Relaxed structures from a DFT study of an adlayer of PF3 on Ni/Si-terminated NiSi(111)

They can include metastable forms and reference structures, such as a clean host or a free molecule. Learned potentials proposed many of the starting structures, and made any amorphous part.

A slab (F3Ni42PSi48), relaxed in rev-vdW-DF2 with the first 51 atoms held:
94
Lattice="12.2077 0 0 -3.6401 9.4845 0 0 0 25" pbc="T T F"
Si 10.925 0.632 6
Si 5.643 3.794 6
Si 0.36 6.955 6
Ni 10.224 2.833 6.214
Ni 4.942 5.995 6.214
Ni -0.341 9.156 6.214
Si 5.426 0.475 6.349
Si 0.144 3.637 6.349
Si 7.069 6.798 6.349
Si 1.746 1.488 6.425
Si 8.671 4.65 6.425
Si 3.389 7.811 6.425
Ni 3.874 2.291 6.56
Ni -1.409 5.453 6.56
Ni 5.516 8.614 6.56
Si 8.455 1.331 6.774
Si 3.172 4.492 6.774
Si -2.11 7.654 6.774
Ni 6.365 2.25 7.511
Ni 1.083 5.412 7.511
Ni 8.008 8.573 7.511
Ni -0.119 1.743 7.78
Ni 6.806 4.905 7.78
Ni 1.523 8.066 7.78
Si 9.998 2.662 8.517
Si 4.716 5.824 8.517
Si -0.567 8.985 8.517
Ni 2.372 1.702 8.731
Ni 9.297 4.863 8.731
Ni 4.015 8.025 8.731
Si 6.102 0.357 8.942
Si 4.499 2.505 8.866
Si 0.82 3.518 8.942
Si -0.783 5.667 8.866
Si 7.745 6.68 8.942
Si 6.142 8.828 8.866
Ni 8.229 1.16 9.077
Ni 2.947 4.321 9.077
Ni -2.336 7.483 9.077
Si 0.603 0.2 9.291
Si 7.528 3.361 9.291
Si 2.246 6.522 9.291
Ni 10.721 1.119 10.028
Ni 5.438 4.28 10.028
Ni 0.156 7.441 10.028
Ni 4.236 0.612 10.296
Ni -1.046 3.773 10.296
Ni 5.879 6.934 10.296
Si 2.147 1.531 11.033
Si 9.072 4.692 11.033
Si 3.789 7.854 11.033
Ni 6.72 0.552 11.229
Ni 1.44 3.724 11.227
Ni 8.366 6.881 11.223
Si 8.862 1.343 11.415
Si 3.581 4.516 11.396
Si -1.708 7.672 11.403
Si 5.177 2.377 11.464
Si -0.125 5.53 11.454
Si 6.815 8.691 11.489
Ni 0.385 0.005 11.582
Ni 7.311 3.166 11.585
Ni 2.018 6.321 11.552
Si -0.317 2.223 11.792
Si 6.611 5.387 11.793
Si 1.321 8.543 11.854
Ni 9.774 3.14 12.536
Ni 4.489 6.303 12.533
Ni -0.795 9.456 12.587
Ni 3.279 2.647 12.819
Ni -2.003 5.762 12.846
Ni 4.93 8.935 12.855
Si 6.585 0.329 13.609
Si 1.265 3.446 13.628
Si 8.191 6.625 13.621
Ni 5.741 2.553 13.7
Ni 0.435 5.663 13.662
Ni 7.349 8.855 13.722
Si 2.568 6.33 13.871
Si 0.907 0.05 13.959
Si 9.493 1.256 14.037
Ni -0.504 1.871 13.984
Si 7.885 3.226 13.951
Si 4.23 4.412 14.026
Ni 6.434 5.036 13.989
Si -1.121 7.541 13.97
Si 4.192 1.017 14.148
Si -1.098 4.07 14.247
Si 5.83 7.237 14.246
Ni 1.111 8.222 14.192
P 1.18 8.251 16.291
F 2.35 9.039 17.002
F 1.34 6.882 17.058
F -0.02 8.828 17.145

A slab (F3Ni42PSi48), relaxed in rev-vdW-DF2 with the first 51 atoms held:
94
Lattice="12.2077 0 0 -3.6401 9.4845 0 0 0 25" pbc="T T F"
Si 10.925 0.632 6
Si 5.643 3.794 6
Si 0.36 6.955 6
Ni 10.224 2.833 6.214
Ni 4.942 5.995 6.214
Ni -0.341 9.156 6.214
Si 5.426 0.475 6.349
Si 0.144 3.637 6.349
Si 7.069 6.798 6.349
Si 1.746 1.488 6.425
Si 8.671 4.65 6.425
Si 3.389 7.811 6.425
Ni 3.874 2.291 6.56
Ni -1.409 5.453 6.56
Ni 5.516 8.614 6.56
Si 8.455 1.331 6.774
Si 3.172 4.492 6.774
Si -2.11 7.654 6.774
Ni 6.365 2.25 7.511
Ni 1.083 5.412 7.511
Ni 8.008 8.573 7.511
Ni -0.119 1.743 7.78
Ni 6.806 4.905 7.78
Ni 1.523 8.066 7.78
Si 9.998 2.662 8.517
Si 4.716 5.824 8.517
Si -0.567 8.985 8.517
Ni 2.372 1.702 8.731
Ni 9.297 4.863 8.731
Ni 4.015 8.025 8.731
Si 6.102 0.357 8.942
Si 4.499 2.505 8.866
Si 0.82 3.518 8.942
Si -0.783 5.667 8.866
Si 7.745 6.68 8.942
Si 6.142 8.828 8.866
Ni 8.229 1.16 9.077
Ni 2.947 4.321 9.077
Ni -2.336 7.483 9.077
Si 0.603 0.2 9.291
Si 7.528 3.361 9.291
Si 2.246 6.522 9.291
Ni 10.721 1.119 10.028
Ni 5.438 4.28 10.028
Ni 0.156 7.441 10.028
Ni 4.236 0.612 10.296
Ni -1.046 3.773 10.296
Ni 5.879 6.934 10.296
Si 2.147 1.531 11.033
Si 9.072 4.692 11.033
Si 3.789 7.854 11.033
Ni 6.724 0.558 11.223
Ni 1.438 3.714 11.229
Ni 8.365 6.886 11.228
Si 8.857 1.348 11.403
Si 3.58 4.504 11.415
Si -1.702 7.678 11.396
Si 5.173 2.368 11.488
Si -0.105 5.538 11.464
Si 6.8 8.692 11.453
Ni 7.311 3.166 11.582
Ni 2.029 6.327 11.585
Ni -3.264 9.482 11.552
Si 6.609 5.385 11.791
Si 1.329 8.548 11.793
Si -0.321 2.22 11.853
Ni 4.492 6.301 12.536
Ni -0.793 9.464 12.532
Ni 9.77 3.132 12.586
Ni -2.003 5.808 12.819
Ni 4.923 8.923 12.846
Ni 3.288 2.611 12.855
Si 6.549 0.301 13.622
Si 1.302 3.489 13.608
Si 8.191 6.605 13.629
Ni 5.708 2.531 13.722
Ni 0.459 5.712 13.7
Ni 7.362 8.823 13.661
Si 0.927 0.006 13.871
Si 9.445 1.216 13.969
Si 7.833 3.21 13.959
Si 4.211 4.417 14.037
Ni 6.422 5.03 13.983
Si 2.603 6.386 13.951
Si -1.052 7.572 14.026
Ni 1.152 8.196 13.989
Si -1.091 4.178 14.15
Si 4.188 0.913 14.245
Ni -0.531 1.897 14.191
Si 5.829 7.23 14.247
P -0.466 1.923 16.288
F 0.702 2.712 17.003
F 11.903 0.552 17.053
F 10.54 2.496 17.142

A slab (F3Ni42PSi48), relaxed in rev-vdW-DF2 with the first 51 atoms held:
94
Lattice="12.2077 0 0 -3.6401 9.4845 0 0 0 25" pbc="T T F"
Si 10.925 0.632 6
Si 5.643 3.794 6
Si 0.36 6.955 6
Ni 10.224 2.833 6.214
Ni 4.942 5.995 6.214
Ni -0.341 9.156 6.214
Si 5.426 0.475 6.349
Si 0.144 3.637 6.349
Si 7.069 6.798 6.349
Si 1.746 1.488 6.425
Si 8.671 4.65 6.425
Si 3.389 7.811 6.425
Ni 3.874 2.291 6.56
Ni -1.409 5.453 6.56
Ni 5.516 8.614 6.56
Si 8.455 1.331 6.774
Si 3.172 4.492 6.774
Si -2.11 7.654 6.774
Ni 6.365 2.25 7.511
Ni 1.083 5.412 7.511
Ni 8.008 8.573 7.511
Ni -0.119 1.743 7.78
Ni 6.806 4.905 7.78
Ni 1.523 8.066 7.78
Si 9.998 2.662 8.517
Si 4.716 5.824 8.517
Si -0.567 8.985 8.517
Ni 2.372 1.702 8.731
Ni 9.297 4.863 8.731
Ni 4.015 8.025 8.731
Si 6.102 0.357 8.942
Si 4.499 2.505 8.866
Si 0.82 3.518 8.942
Si -0.783 5.667 8.866
Si 7.745 6.68 8.942
Si 6.142 8.828 8.866
Ni 8.229 1.16 9.077
Ni 2.947 4.321 9.077
Ni -2.336 7.483 9.077
Si 0.603 0.2 9.291
Si 7.528 3.361 9.291
Si 2.246 6.522 9.291
Ni 10.721 1.119 10.028
Ni 5.438 4.28 10.028
Ni 0.156 7.441 10.028
Ni 4.236 0.612 10.296
Ni -1.046 3.773 10.296
Ni 5.879 6.934 10.296
Si 2.147 1.531 11.033
Si 9.072 4.692 11.033
Si 3.789 7.854 11.033
Ni 6.723 0.563 11.227
Ni 1.441 3.72 11.223
Ni 8.364 6.875 11.228
Si 8.863 1.356 11.396
Si 3.575 4.51 11.403
Si -1.703 7.666 11.415
Si 5.158 2.369 11.454
Si -0.111 5.53 11.489
Si 6.82 8.7 11.464
Ni 0.386 0.005 11.585
Ni 7.301 3.16 11.552
Ni 2.028 6.328 11.582
Si -0.314 2.226 11.793
Si 1.326 8.547 11.791
Si 6.604 5.382 11.853
Ni 9.772 3.142 12.533
Ni -0.791 9.463 12.536
Ni 4.487 6.294 12.587
Ni 3.279 2.601 12.845
Ni 4.921 8.971 12.818
Ni -1.995 5.773 12.855
Si 6.548 0.285 13.629
Si 1.266 3.464 13.622
Si 8.227 6.654 13.607
Ni 5.718 2.503 13.663
Ni 0.424 5.694 13.723
Ni 7.384 8.877 13.701
Si 7.85 3.17 13.872
Si 0.96 0.066 13.952
Si 9.512 1.251 14.026
Ni -0.491 1.875 13.989
Si 4.16 4.379 13.971
Si 2.549 6.373 13.959
Si -1.073 7.579 14.037
Ni 1.139 8.194 13.983
Si 5.834 7.342 14.149
Si 4.185 0.909 14.247
Si -1.095 4.076 14.246
Ni 6.392 5.063 14.191
P 6.464 5.09 16.289
F 7.642 5.867 16.999
F 6.613 3.719 17.056
F 5.271 5.678 17.145

A slab (F3Ni42PSi48), relaxed in rev-vdW-DF2 with the first 51 atoms held:
94
Lattice="12.2077 0 0 -3.6401 9.4845 0 0 0 25" pbc="T T F"
Si 10.925 0.632 6
Si 5.643 3.794 6
Si 0.36 6.955 6
Ni 10.224 2.833 6.214
Ni 4.942 5.995 6.214
Ni -0.341 9.156 6.214
Si 5.426 0.475 6.349
Si 0.144 3.637 6.349
Si 7.069 6.798 6.349
Si 1.746 1.488 6.425
Si 8.671 4.65 6.425
Si 3.389 7.811 6.425
Ni 3.874 2.291 6.56
Ni -1.409 5.453 6.56
Ni 5.516 8.614 6.56
Si 8.455 1.331 6.774
Si 3.172 4.492 6.774
Si -2.11 7.654 6.774
Ni 6.365 2.25 7.511
Ni 1.083 5.412 7.511
Ni 8.008 8.573 7.511
Ni -0.119 1.743 7.78
Ni 6.806 4.905 7.78
Ni 1.523 8.066 7.78
Si 9.998 2.662 8.517
Si 4.716 5.824 8.517
Si -0.567 8.985 8.517
Ni 2.372 1.702 8.731
Ni 9.297 4.863 8.731
Ni 4.015 8.025 8.731
Si 6.102 0.357 8.942
Si 4.499 2.505 8.866
Si 0.82 3.518 8.942
Si -0.783 5.667 8.866
Si 7.745 6.68 8.942
Si 6.142 8.828 8.866
Ni 8.229 1.16 9.077
Ni 2.947 4.321 9.077
Ni -2.336 7.483 9.077
Si 0.603 0.2 9.291
Si 7.528 3.361 9.291
Si 2.246 6.522 9.291
Ni 10.721 1.119 10.028
Ni 5.438 4.28 10.028
Ni 0.156 7.441 10.028
Ni 4.236 0.612 10.296
Ni -1.046 3.773 10.296
Ni 5.879 6.934 10.296
Si 2.147 1.531 11.033
Si 9.072 4.692 11.033
Si 3.789 7.854 11.033
Ni 6.719 0.561 11.246
Ni 1.449 3.717 11.221
Ni 8.362 6.886 11.232
Si 8.86 1.339 11.418
Si 3.585 4.514 11.415
Si -1.712 7.657 11.41
Si 5.172 2.372 11.482
Si -0.107 5.526 11.475
Si 6.819 8.689 11.5
Ni 0.387 0.015 11.577
Ni 7.305 3.166 11.58
Ni 2.029 6.325 11.569
Si -0.324 2.23 11.789
Si 6.612 5.389 11.794
Si 1.338 8.545 11.782
Ni 9.757 3.134 12.545
Ni -0.802 9.446 12.529
Ni 4.492 6.308 12.551
Ni 3.278 2.616 12.836
Ni -1.991 5.758 12.847
Ni 4.938 8.943 12.874
Si 1.273 3.458 13.614
Si 8.225 6.622 13.641
Si 6.532 0.293 13.658
Ni 5.702 2.512 13.718
Ni 0.452 5.677 13.698
Ni 7.422 8.863 13.728
Si 7.843 3.187 13.939
Si 2.581 6.357 13.932
Si 1.01 0.114 14.006
Si 9.506 1.238 14.05
Ni -0.505 1.876 13.972
Si 4.224 4.397 14.022
Ni 6.435 5.029 13.985
Si -1.058 7.531 13.988
Ni 1.14 8.182 13.964
Si 4.109 0.919 14.242
Si -1.084 4.071 14.237
Si 5.879 7.245 14.224
P 2.372 0.756 16.078
F 2.599 2.236 16.625
F 1.05 0.519 16.97
F -0.359 9.378 17.062

A slab (F6Ni42P2Si48), relaxed in rev-vdW-DF2 with the first 51 atoms held:
98
Lattice="12.2077 0 0 -3.6401 9.4845 0 0 0 25" pbc="T T F"
Si 10.925 0.632 6
Si 5.643 3.794 6
Si 0.36 6.955 6
Ni 10.224 2.833 6.214
Ni 4.942 5.995 6.214
Ni -0.341 9.156 6.214
Si 5.426 0.475 6.349
Si 0.144 3.637 6.349
Si 7.069 6.798 6.349
Si 1.746 1.488 6.425
Si 8.671 4.65 6.425
Si 3.389 7.811 6.425
Ni 3.874 2.291 6.56
Ni -1.409 5.453 6.56
Ni 5.516 8.614 6.56
Si 8.455 1.331 6.774
Si 3.172 4.492 6.774
Si -2.11 7.654 6.774
Ni 6.365 2.25 7.511
Ni 1.083 5.412 7.511
Ni 8.008 8.573 7.511
Ni -0.119 1.743 7.78
Ni 6.806 4.905 7.78
Ni 1.523 8.066 7.78
Si 9.998 2.662 8.517
Si 4.716 5.824 8.517
Si -0.567 8.985 8.517
Ni 2.372 1.702 8.731
Ni 9.297 4.863 8.731
Ni 4.015 8.025 8.731
Si 6.102 0.357 8.942
Si 4.499 2.505 8.866
Si 0.82 3.518 8.942
Si -0.783 5.667 8.866
Si 7.745 6.68 8.942
Si 6.142 8.828 8.866
Ni 8.229 1.16 9.077
Ni 2.947 4.321 9.077
Ni -2.336 7.483 9.077
Si 0.603 0.2 9.291
Si 7.528 3.361 9.291
Si 2.246 6.522 9.291
Ni 10.721 1.119 10.028
Ni 5.438 4.28 10.028
Ni 0.156 7.441 10.028
Ni 4.236 0.612 10.296
Ni -1.046 3.773 10.296
Ni 5.879 6.934 10.296
Si 2.147 1.531 11.033
Si 9.072 4.692 11.033
Si 3.789 7.854 11.033
Ni 6.722 0.566 11.22
Ni 1.438 3.717 11.225
Ni 8.364 6.88 11.224
Si 8.861 1.363 11.386
Si 3.578 4.519 11.409
Si -1.699 7.681 11.399
Si 6.81 8.698 11.436
Si 5.157 2.373 11.456
Si -0.105 5.541 11.467
Ni 7.303 3.16 11.554
Ni 2.032 6.33 11.594
Ni -3.257 9.482 11.56
Si 1.329 8.548 11.791
Si -0.317 2.219 11.856
Si 6.602 5.381 11.854
Ni -0.784 9.473 12.529
Ni 9.778 3.142 12.575
Ni 4.502 6.308 12.591
Ni 3.28 2.606 12.844
Ni -2.006 5.811 12.815
Ni 4.914 8.959 12.801
Si 6.541 0.301 13.615
Si 1.288 3.507 13.6
Si 8.207 6.655 13.603
Ni 7.38 8.863 13.644
Ni 5.706 2.516 13.668
Ni 0.445 5.726 13.707
Si 0.95 0.045 13.885
Si 7.828 3.192 13.885
Si 9.459 1.226 13.962
Si 4.162 4.396 13.981
Si 2.579 6.407 13.975
Si -1.065 7.592 14.036
Ni 1.142 8.213 13.988
Ni -0.53 1.923 14.2
Si -1.114 4.2 14.177
Ni 6.394 5.082 14.191
Si 5.809 7.374 14.211
Si 4.172 0.925 14.263
P -0.481 1.955 16.302
P 6.471 5.126 16.295
F 0.661 2.769 17.029
F 7.62 5.956 16.992
F 11.906 0.589 17.07
F 10.502 2.505 17.14
F 6.688 3.764 17.064
F 5.259 5.659 17.158

A slab (F6Ni42P2Si48), relaxed in rev-vdW-DF2 with the first 51 atoms held:
98
Lattice="12.2077 0 0 -3.6401 9.4845 0 0 0 25" pbc="T T F"
Si 10.925 0.632 6
Si 5.643 3.794 6
Si 0.36 6.955 6
Ni 10.224 2.833 6.214
Ni 4.942 5.995 6.214
Ni -0.341 9.156 6.214
Si 5.426 0.475 6.349
Si 0.144 3.637 6.349
Si 7.069 6.798 6.349
Si 1.746 1.488 6.425
Si 8.671 4.65 6.425
Si 3.389 7.811 6.425
Ni 3.874 2.291 6.56
Ni -1.409 5.453 6.56
Ni 5.516 8.614 6.56
Si 8.455 1.331 6.774
Si 3.172 4.492 6.774
Si -2.11 7.654 6.774
Ni 6.365 2.25 7.511
Ni 1.083 5.412 7.511
Ni 8.008 8.573 7.511
Ni -0.119 1.743 7.78
Ni 6.806 4.905 7.78
Ni 1.523 8.066 7.78
Si 9.998 2.662 8.517
Si 4.716 5.824 8.517
Si -0.567 8.985 8.517
Ni 2.372 1.702 8.731
Ni 9.297 4.863 8.731
Ni 4.015 8.025 8.731
Si 6.102 0.357 8.942
Si 4.499 2.505 8.866
Si 0.82 3.518 8.942
Si -0.783 5.667 8.866
Si 7.745 6.68 8.942
Si 6.142 8.828 8.866
Ni 8.229 1.16 9.077
Ni 2.947 4.321 9.077
Ni -2.336 7.483 9.077
Si 0.603 0.2 9.291
Si 7.528 3.361 9.291
Si 2.246 6.522 9.291
Ni 10.721 1.119 10.028
Ni 5.438 4.28 10.028
Ni 0.156 7.441 10.028
Ni 4.236 0.612 10.296
Ni -1.046 3.773 10.296
Ni 5.879 6.934 10.296
Si 2.147 1.531 11.033
Si 9.072 4.692 11.033
Si 3.789 7.854 11.033
Ni 6.722 0.566 11.22
Ni 1.439 3.717 11.225
Ni 8.365 6.88 11.223
Si 8.861 1.364 11.387
Si 3.578 4.519 11.409
Si -1.699 7.682 11.399
Si 6.81 8.698 11.437
Si 5.156 2.373 11.456
Si -0.105 5.541 11.469
Ni 7.303 3.16 11.554
Ni 2.032 6.33 11.594
Ni -3.258 9.483 11.56
Si 1.329 8.548 11.791
Si -0.317 2.22 11.856
Si 6.602 5.382 11.853
Ni -0.784 9.474 12.53
Ni 9.779 3.143 12.576
Ni 4.502 6.309 12.592
Ni 3.278 2.607 12.844
Ni -2.007 5.813 12.815
Ni 4.914 8.96 12.801
Si 6.54 0.303 13.615
Si 1.287 3.51 13.599
Si 8.205 6.658 13.602
Ni 7.378 8.866 13.646
Ni 5.706 2.517 13.667
Ni 0.445 5.729 13.708
Si 0.949 0.048 13.886
Si 7.827 3.194 13.885
Si 9.458 1.227 13.964
Si 4.161 4.398 13.981
Si 2.579 6.409 13.976
Si -1.066 7.593 14.036
Ni 1.141 8.215 13.988
Ni -0.531 1.926 14.2
Si -1.115 4.205 14.18
Ni 6.393 5.084 14.19
Si 5.806 7.377 14.216
Si 4.171 0.927 14.263
P -0.479 1.96 16.303
P 6.465 5.119 16.294
F 0.676 2.76 17.024
F 7.621 5.934 16.999
F 11.893 0.592 17.071
F 10.514 2.524 17.144
F 6.663 3.752 17.058
F 5.257 5.662 17.157

A slab (F6Ni42P2Si48), relaxed in rev-vdW-DF2 with the first 51 atoms held:
98
Lattice="12.2077 0 0 -3.6401 9.4845 0 0 0 25" pbc="T T F"
Si 10.925 0.632 6
Si 5.643 3.794 6
Si 0.36 6.955 6
Ni 10.224 2.833 6.214
Ni 4.942 5.995 6.214
Ni -0.341 9.156 6.214
Si 5.426 0.475 6.349
Si 0.144 3.637 6.349
Si 7.069 6.798 6.349
Si 1.746 1.488 6.425
Si 8.671 4.65 6.425
Si 3.389 7.811 6.425
Ni 3.874 2.291 6.56
Ni -1.409 5.453 6.56
Ni 5.516 8.614 6.56
Si 8.455 1.331 6.774
Si 3.172 4.492 6.774
Si -2.11 7.654 6.774
Ni 6.365 2.25 7.511
Ni 1.083 5.412 7.511
Ni 8.008 8.573 7.511
Ni -0.119 1.743 7.78
Ni 6.806 4.905 7.78
Ni 1.523 8.066 7.78
Si 9.998 2.662 8.517
Si 4.716 5.824 8.517
Si -0.567 8.985 8.517
Ni 2.372 1.702 8.731
Ni 9.297 4.863 8.731
Ni 4.015 8.025 8.731
Si 6.102 0.357 8.942
Si 4.499 2.505 8.866
Si 0.82 3.518 8.942
Si -0.783 5.667 8.866
Si 7.745 6.68 8.942
Si 6.142 8.828 8.866
Ni 8.229 1.16 9.077
Ni 2.947 4.321 9.077
Ni -2.336 7.483 9.077
Si 0.603 0.2 9.291
Si 7.528 3.361 9.291
Si 2.246 6.522 9.291
Ni 10.721 1.119 10.028
Ni 5.438 4.28 10.028
Ni 0.156 7.441 10.028
Ni 4.236 0.612 10.296
Ni -1.046 3.773 10.296
Ni 5.879 6.934 10.296
Si 2.147 1.531 11.033
Si 9.072 4.692 11.033
Si 3.789 7.854 11.033
Ni 6.721 0.566 11.22
Ni 1.438 3.717 11.225
Ni 8.364 6.88 11.223
Si 8.861 1.364 11.387
Si 3.578 4.519 11.409
Si -1.699 7.682 11.399
Si 6.81 8.698 11.437
Si 5.156 2.372 11.456
Si -0.105 5.541 11.468
Ni 7.303 3.16 11.554
Ni 2.032 6.33 11.594
Ni -3.258 9.483 11.56
Si 1.328 8.548 11.791
Si -0.318 2.22 11.856
Si 6.602 5.382 11.853
Ni -0.784 9.473 12.529
Ni 9.778 3.143 12.576
Ni 4.502 6.308 12.591
Ni 3.278 2.607 12.844
Ni -2.007 5.813 12.814
Ni 4.914 8.96 12.801
Si 6.54 0.302 13.615
Si 1.287 3.509 13.599
Si 8.205 6.657 13.602
Ni 7.379 8.865 13.646
Ni 5.705 2.516 13.668
Ni 0.445 5.728 13.708
Si 0.949 0.048 13.886
Si 7.826 3.194 13.885
Si 9.458 1.227 13.964
Si 4.161 4.397 13.981
Si 2.579 6.408 13.975
Si -1.066 7.593 14.036
Ni 1.142 8.214 13.987
Ni -0.531 1.926 14.199
Si -1.115 4.205 14.18
Ni 6.393 5.083 14.19
Si 5.807 7.376 14.214
Si 4.171 0.926 14.263
P -0.483 1.963 16.302
P 6.469 5.122 16.294
F 0.666 2.77 17.025
F 7.619 5.948 16.995
F 11.895 0.596 17.072
F 10.504 2.521 17.139
F 6.682 3.757 17.06
F 5.257 5.654 17.158

A slab (F6Ni42P2Si48), relaxed in rev-vdW-DF2 with the first 51 atoms held:
98
Lattice="12.2077 0 0 -3.6401 9.4845 0 0 0 25" pbc="T T F"
Si 10.925 0.632 6
Si 5.643 3.794 6
Si 0.36 6.955 6
Ni 10.224 2.833 6.214
Ni 4.942 5.995 6.214
Ni -0.341 9.156 6.214
Si 5.426 0.475 6.349
Si 0.144 3.637 6.349
Si 7.069 6.798 6.349
Si 1.746 1.488 6.425
Si 8.671 4.65 6.425
Si 3.389 7.811 6.425
Ni 3.874 2.291 6.56
Ni -1.409 5.453 6.56
Ni 5.516 8.614 6.56
Si 8.455 1.331 6.774
Si 3.172 4.492 6.774
Si -2.11 7.654 6.774
Ni 6.365 2.25 7.511
Ni 1.083 5.412 7.511
Ni 8.008 8.573 7.511
Ni -0.119 1.743 7.78
Ni 6.806 4.905 7.78
Ni 1.523 8.066 7.78
Si 9.998 2.662 8.517
Si 4.716 5.824 8.517
Si -0.567 8.985 8.517
Ni 2.372 1.702 8.731
Ni 9.297 4.863 8.731
Ni 4.015 8.025 8.731
Si 6.102 0.357 8.942
Si 4.499 2.505 8.866
Si 0.82 3.518 8.942
Si -0.783 5.667 8.866
Si 7.745 6.68 8.942
Si 6.142 8.828 8.866
Ni 8.229 1.16 9.077
Ni 2.947 4.321 9.077
Ni -2.336 7.483 9.077
Si 0.603 0.2 9.291
Si 7.528 3.361 9.291
Si 2.246 6.522 9.291
Ni 10.721 1.119 10.028
Ni 5.438 4.28 10.028
Ni 0.156 7.441 10.028
Ni 4.236 0.612 10.296
Ni -1.046 3.773 10.296
Ni 5.879 6.934 10.296
Si 2.147 1.531 11.033
Si 9.072 4.692 11.033
Si 3.789 7.854 11.033
Ni 6.722 0.557 11.223
Ni 1.439 3.728 11.22
Ni 8.364 6.879 11.225
Si 8.867 1.359 11.399
Si 5.167 2.375 11.438
Si 3.578 4.526 11.386
Si -1.704 7.681 11.409
Si -0.126 5.534 11.456
Si 6.82 8.702 11.469
Ni 0.39 0.007 11.594
Ni 7.307 3.16 11.559
Ni 2.02 6.322 11.554
Si -0.314 2.225 11.791
Si 6.608 5.382 11.856
Si 1.319 8.543 11.854
Ni 9.781 3.151 12.53
Ni 4.496 6.305 12.576
Ni -0.781 9.47 12.592
Ni 3.271 2.638 12.801
Ni -2.005 5.769 12.844
Ni 4.917 8.975 12.815
Si 6.562 0.335 13.601
Ni 5.735 2.543 13.646
Si 1.258 3.464 13.615
Si 8.211 6.672 13.599
Ni 0.423 5.679 13.668
Ni 7.369 8.89 13.708
Si 7.873 3.21 13.885
Si 2.544 6.356 13.885
Si 0.936 0.086 13.976
Si 9.499 1.27 14.036
Ni -0.501 1.892 13.988
Si 4.175 4.389 13.963
Si -1.121 7.559 13.981
Si 4.162 1.055 14.217
Ni 6.394 5.088 14.199
Si 5.809 7.367 14.181
Ni 1.111 8.246 14.19
Si -1.111 4.089 14.263
P 6.444 5.123 16.303
P 1.188 8.287 16.294
F 7.59 5.935 17.026
F 2.334 9.119 16.994
F 6.622 3.757 17.072
F 5.223 5.675 17.142
F 1.409 6.924 17.061
F -0.026 8.813 17.159

A slab (F9Ni42P3Si48), relaxed in rev-vdW-DF2 with the first 51 atoms held:
102
Lattice="12.2077 0 0 -3.6401 9.4845 0 0 0 25" pbc="T T F"
Si 10.925 0.632 6
Si 5.643 3.794 6
Si 0.36 6.955 6
Ni 10.224 2.833 6.214
Ni 4.942 5.995 6.214
Ni -0.341 9.156 6.214
Si 5.426 0.475 6.349
Si 0.144 3.637 6.349
Si 7.069 6.798 6.349
Si 1.746 1.488 6.425
Si 8.671 4.65 6.425
Si 3.389 7.811 6.425
Ni 3.874 2.291 6.56
Ni -1.409 5.453 6.56
Ni 5.516 8.614 6.56
Si 8.455 1.331 6.774
Si 3.172 4.492 6.774
Si -2.11 7.654 6.774
Ni 6.365 2.25 7.511
Ni 1.083 5.412 7.511
Ni 8.008 8.573 7.511
Ni -0.119 1.743 7.78
Ni 6.806 4.905 7.78
Ni 1.523 8.066 7.78
Si 9.998 2.662 8.517
Si 4.716 5.824 8.517
Si -0.567 8.985 8.517
Ni 2.372 1.702 8.731
Ni 9.297 4.863 8.731
Ni 4.015 8.025 8.731
Si 6.102 0.357 8.942
Si 4.499 2.505 8.866
Si 0.82 3.518 8.942
Si -0.783 5.667 8.866
Si 7.745 6.68 8.942
Si 6.142 8.828 8.866
Ni 8.229 1.16 9.077
Ni 2.947 4.321 9.077
Ni -2.336 7.483 9.077
Si 0.603 0.2 9.291
Si 7.528 3.361 9.291
Si 2.246 6.522 9.291
Ni 10.721 1.119 10.028
Ni 5.438 4.28 10.028
Ni 0.156 7.441 10.028
Ni 4.236 0.612 10.296
Ni -1.046 3.773 10.296
Ni 5.879 6.934 10.296
Si 2.147 1.531 11.033
Si 9.072 4.692 11.033
Si 3.789 7.854 11.033
Ni 6.72 0.561 11.216
Ni 1.437 3.722 11.216
Ni 8.362 6.884 11.216
Si 8.864 1.375 11.392
Si 5.164 2.378 11.444
Si 3.582 4.536 11.392
Si -0.119 5.54 11.444
Si -1.701 7.698 11.392
Si 6.806 8.701 11.444
Ni 0.383 0.001 11.564
Ni 7.308 3.162 11.564
Ni 2.025 6.324 11.564
Si -0.322 2.22 11.856
Si 6.603 5.382 11.856
Si 1.32 8.543 11.856
Ni 2.865 0 12.581
Ni 9.79 3.162 12.582
Ni 4.507 6.323 12.581
Ni 3.263 2.65 12.797
Ni -2.019 5.812 12.797
Ni 4.906 8.973 12.797
Si 6.546 0.358 13.59
Si 1.264 3.52 13.59
Si 8.188 6.681 13.59
Ni 5.718 2.563 13.656
Ni 0.435 5.724 13.656
Ni 7.361 8.886 13.656
Si 0.923 0.078 13.902
Si 7.847 3.24 13.902
Si 2.565 6.401 13.902
Si 9.448 1.253 13.975
Si 4.165 4.415 13.974
Si -1.117 7.576 13.974
Si 4.133 1.085 14.244
Ni -0.537 1.955 14.197
Si -1.149 4.247 14.244
Ni 6.388 5.116 14.197
Si 5.776 7.409 14.244
Ni 1.106 8.278 14.197
P -0.473 2 16.305
P 6.446 5.164 16.305
P 1.166 8.324 16.305
F 0.657 2.847 17.012
F 7.574 6.013 17.014
F 2.295 9.171 17.014
F -0.241 0.64 17.072
F 6.677 3.806 17.074
F 1.396 6.964 17.073
F 10.507 2.51 17.16
F 5.216 5.676 17.156
F -0.063 8.835 17.158
